Relaxed structures from a DFT study of these cases:
- perovskite SrHfO3 with 4 Ca for Sr in 8 formula units; one quasi-random cell, stress-free
- perovskite CaHfO3; stress-free

They can include metastable forms, forms that only their symmetry keeps from distorting, and reference structures, such as a clean host or a free molecule. Many lattices were held, and may come from another functional. Learned potentials proposed many of the starting structures, and made any amorphous part.

A crystal, started in the perovskite structure (CaHf2SrO6), relaxed in PBEsol with the lattice free:
{"group": "Pm", "cell": {"a": 8.048, "b": 8.04, "c": 8.066, "beta": 91.12}, "sites": [["Ca", "1a", 0.4658, 0, 0.0075], ["Ca", "1b", 0.0177, 0.5, 0.4775], ["Ca", "1b", 0.5122, 0.5, 0.4636], ["Ca", "1b", 0.5239, 0.5, 0.9775], ["Hf", "2c", 0.2469, 0.2524, 0.2458], ["Hf", "2c", 0.2476, 0.2529, 0.746], ["Hf", "2c", 0.7418, 0.2525, 0.7432], ["Hf", "2c", 0.742, 0.2519, 0.2432], ["O", "1a", 0.212, 0, 0.6983], ["O", "1a", 0.3021, 0, 0.2684], ["O", "1a", 0.7027, 0, 0.188], ["O", "1a", 0.7975, 0, 0.768], ["O", "1b", 0.1821, 0.5, 0.2292], ["O", "1b", 0.2855, 0.5, 0.808], ["O", "1b", 0.6726, 0.5, 0.7125], ["O", "1b", 0.7794, 0.5, 0.3069], ["O", "2c", 0.2051, 0.2099, 0.9956], ["O", "2c", 0.295, 0.2958, 0.4972], ["O", "2c", 0.4935, 0.3089, 0.2004], ["O", "2c", 0.4956, 0.1974, 0.7938], ["O", "2c", 0.7002, 0.2106, 0.4925], ["O", "2c", 0.7815, 0.2985, 0.9935], ["O", "2c", 0.9943, 0.2062, 0.2821], ["O", "2c", 0.9944, 0.3022, 0.6992], ["Sr", "1a", 0.4797, 0, 0.5211], ["Sr", "1a", 0.971, 0, 0.5091], ["Sr", "1a", 0.981, 0, 0.0166], ["Sr", "1b", 0.0119, 0.5, 0.9744]]}

A crystal, started in the perovskite structure (CaHf2SrO6), relaxed in r2SCAN+rVV10 with the lattice free:
{"group": "Pm", "cell": {"a": 8.054, "b": 8.049, "c": 8.071, "beta": 91.01}, "sites": [["Ca", "1a", 0.4666, 0, 0.0077], ["Ca", "1b", 0.0173, 0.5, 0.4775], ["Ca", "1b", 0.5121, 0.5, 0.4646], ["Ca", "1b", 0.5228, 0.5, 0.9776], ["Hf", "2c", 0.2469, 0.2525, 0.2457], ["Hf", "2c", 0.2477, 0.253, 0.7462], ["Hf", "2c", 0.7418, 0.2526, 0.7431], ["Hf", "2c", 0.7421, 0.2519, 0.2431], ["O", "1a", 0.2121, 0, 0.7005], ["O", "1a", 0.3, 0, 0.2684], ["O", "1a", 0.703, 0, 0.1903], ["O", "1a", 0.7956, 0, 0.7671], ["O", "1b", 0.1843, 0.5, 0.2294], ["O", "1b", 0.2852, 0.5, 0.8062], ["O", "1b", 0.6741, 0.5, 0.7132], ["O", "1b", 0.7793, 0.5, 0.3045], ["O", "2c", 0.2054, 0.2111, 0.9957], ["O", "2c", 0.2943, 0.2949, 0.4973], ["O", "2c", 0.4935, 0.3072, 0.2005], ["O", "2c", 0.4955, 0.1988, 0.7938], ["O", "2c", 0.7001, 0.2126, 0.4925], ["O", "2c", 0.7814, 0.2968, 0.9934], ["O", "2c", 0.9944, 0.2079, 0.2821], ["O", "2c", 0.9944, 0.3011, 0.6995], ["Sr", "1a", 0.4804, 0, 0.52], ["Sr", "1a", 0.9726, 0, 0.5085], ["Sr", "1a", 0.9813, 0, 0.0151], ["Sr", "1b", 0.0113, 0.5, 0.9757]]}

A crystal, started in the perovskite structure (CaHf2SrO6), relaxed in LDA with the lattice free:
{"group": "Pm", "cell": {"a": 7.976, "b": 7.966, "c": 7.999, "beta": 91.23}, "sites": [["Ca", "1a", 0.4633, 0, 0.0082], ["Ca", "1b", 0.0193, 0.5, 0.477], ["Ca", "1b", 0.5133, 0.5, 0.4617], ["Ca", "1b", 0.5259, 0.5, 0.9769], ["Hf", "2c", 0.2472, 0.2525, 0.2459], ["Hf", "2c", 0.2478, 0.2532, 0.746], ["Hf", "2c", 0.7417, 0.2528, 0.743], ["Hf", "2c", 0.7418, 0.2519, 0.2429], ["O", "1a", 0.2114, 0, 0.6968], ["O", "1a", 0.3043, 0, 0.269], ["O", "1a", 0.7014, 0, 0.1858], ["O", "1a", 0.7988, 0, 0.7683], ["O", "1b", 0.1797, 0.5, 0.2293], ["O", "1b", 0.2863, 0.5, 0.8108], ["O", "1b", 0.6698, 0.5, 0.7114], ["O", "1b", 0.7802, 0.5, 0.3093], ["O", "2c", 0.2045, 0.2083, 0.9956], ["O", "2c", 0.2966, 0.2976, 0.4974], ["O", "2c", 0.4934, 0.3112, 0.1994], ["O", "2c", 0.4958, 0.1958, 0.7952], ["O", "2c", 0.6991, 0.2094, 0.4922], ["O", "2c", 0.7821, 0.3005, 0.9934], ["O", "2c", 0.9944, 0.2048, 0.2827], ["O", "2c", 0.9944, 0.3036, 0.698], ["Sr", "1a", 0.479, 0, 0.5228], ["Sr", "1a", 0.9697, 0, 0.5096], ["Sr", "1a", 0.98, 0, 0.0178], ["Sr", "1b", 0.0129, 0.5, 0.9734]]}
